Relaxed point defects in Pd2Si3 (P63/mmc)

Each is one defect in a periodic cell, named by the atoms that it adds and removes. Nearby atoms may have rearranged, and its site needn't be the most stable one. Unless it was free, the lattice is the bulk crystal's, which may come from another functional.

One Pd vacancy (Pd27Si42), relaxed in r2SCAN:
69
Lattice="7.7025 6.6706 0 1.9256 -10.0059 0 0 0 -12.2521" pbc="T T T"
Si 5.846 -5.525 -11.573
Si 5.713 1.155 -11.573
Si 7.697 4.371 -11.573
Si 1.946 -5.588 -11.537
Si 3.851 -2.224 -11.452
Si 7.718 -2.191 -11.537
Si 1.89 1.109 -11.537
Pd 7.791 -4.39 -10.552
Pd 7.708 2.119 -10.552
Pd 3.758 2.271 -10.552
Pd 3.888 -4.526 -10.516
Pd 1.839 -1.104 -10.516
Pd 5.827 -1.04 -10.516
Si 5.777 3.335 -9.378
Si 5.78 -3.362 -9.244
Si 1.901 -3.324 -9.244
Si 3.873 0.016 -9.244
Si 3.86 -6.651 -9.074
Si 0.013 -0.017 -9.074
Si 7.681 -0.003 -9.074
Pd 1.926 -7.782 -8.02
Pd 7.692 -4.51 -7.885
Pd 3.795 -4.366 -7.852
Pd 5.734 -1.201 -7.852
Pd 2.024 -1.104 -7.852
Pd 3.911 2.246 -7.885
Pd 7.653 2.264 -7.885
Si 1.895 -5.567 -6.871
Si 5.727 -5.537 -6.861
Si 7.725 -2.246 -6.871
Si 1.934 1.143 -6.871
Si 5.783 1.057 -6.861
Si 7.747 4.48 -6.861
Si 3.851 -2.224 -6.696
Si 1.926 -7.782 -5.505
Si 7.727 -4.49 -5.464
Si 7.653 2.224 -5.464
Si 3.877 2.266 -5.464
Si 3.831 -4.441 -5.412
Si 1.941 -1.098 -5.412
Si 5.781 -1.132 -5.412
Pd 1.868 -5.515 -4.426
Pd 5.784 -5.52 -4.41
Pd 7.693 -2.295 -4.426
Pd 1.992 1.14 -4.426
Pd 5.74 1.099 -4.41
Pd 7.733 4.421 -4.41
Pd 3.851 -2.224 -4.294
Si 3.87 -6.653 -3.153
Si 0.006 -0.025 -3.153
Si 7.678 0.007 -3.153
Si 5.777 3.335 -3.088
Si 1.949 -3.415 -2.934
Si 5.834 -3.275 -2.934
Si 3.771 0.02 -2.934
Pd 1.961 -5.766 -1.763
Pd 7.865 -2.09 -1.763
Pd 1.729 1.185 -1.763
Pd 5.781 -5.537 -1.739
Pd 5.756 1.104 -1.739
Pd 7.719 4.433 -1.739
Pd 3.851 -2.224 -1.64
Si 7.726 -4.374 -0.759
Si 3.776 2.207 -0.759
Si 7.754 2.166 -0.759
Si 3.808 -4.473 -0.709
Si 1.925 -1.061 -0.709
Si 5.822 -1.136 -0.709
Si 1.926 -7.782 -0.03

One Si vacancy (Pd28Si41), relaxed in r2SCAN:
69
Lattice="7.7025 6.6706 0 1.9256 -10.0059 0 0 0 -12.2521" pbc="T T T"
Si 1.953 -5.573 -11.601
Si 7.701 -2.193 -11.601
Si 1.9 1.095 -11.601
Si 5.756 -5.594 -11.516
Si 3.851 -2.224 -11.531
Si 5.818 1.111 -11.516
Si 7.682 4.483 -11.516
Pd 1.926 -7.782 -10.595
Pd 3.859 -4.453 -10.472
Pd 7.658 -4.39 -10.521
Pd 1.917 -1.115 -10.472
Pd 5.778 -1.102 -10.472
Pd 3.824 2.156 -10.521
Pd 7.774 2.234 -10.521
Si 5.777 3.335 -9.401
Si 3.853 -6.676 -9.159
Si 9.622 -3.334 -9.159
Si 7.706 0.004 -9.159
Si 5.799 -3.351 -9.04
Si 1.901 -3.346 -9.04
Si 3.854 0.027 -9.04
Pd 1.926 -7.782 -7.941
Pd 7.751 -4.55 -7.848
Pd 3.814 -4.435 -7.802
Pd 5.785 -1.151 -7.802
Pd 1.955 -1.085 -7.802
Pd 7.59 2.233 -7.848
Pd 3.916 2.317 -7.848
Si 1.877 -5.642 -6.869
Si 7.798 -2.224 -6.869
Si 1.878 1.195 -6.869
Si 5.773 -5.49 -6.774
Si 3.851 -2.224 -6.793
Si 5.719 1.074 -6.774
Si 7.764 4.416 -6.774
Si 3.819 -4.51 -5.355
Si 7.819 -4.378 -5.402
Si 1.888 -1.052 -5.355
Si 5.847 -1.109 -5.355
Si 7.704 2.088 -5.402
Si 3.733 2.29 -5.402
Pd 1.93 -5.754 -4.463
Pd 7.869 -2.122 -4.463
Pd 1.754 1.205 -4.463
Pd 5.91 -5.462 -4.356
Pd 3.851 -2.224 -4.389
Pd 5.626 1.179 -4.356
Pd 7.719 4.283 -4.356
Si 3.866 -6.661 -3.191
Si 7.687 0.008 -3.191
Si 7.703 6.653 -3.191
Si 1.94 -3.379 -3.101
Si 5.807 -3.301 -3.101
Si 3.806 0.009 -3.101
Si 5.777 3.335 -2.9
Pd 1.907 -5.49 -1.784
Pd 7.653 -2.274 -1.784
Pd 1.994 1.094 -1.784
Pd 5.673 -5.637 -1.702
Pd 3.851 -2.224 -1.72
Pd 5.897 1.061 -1.702
Pd 7.687 4.576 -1.702
Si 1.926 -7.782 -0.785
Si 7.621 -4.462 -0.704
Si 3.834 -4.434 -0.663
Si 1.946 -1.103 -0.663
Si 5.775 -1.133 -0.663
Si 3.905 2.16 -0.704
Si 7.731 2.302 -0.704
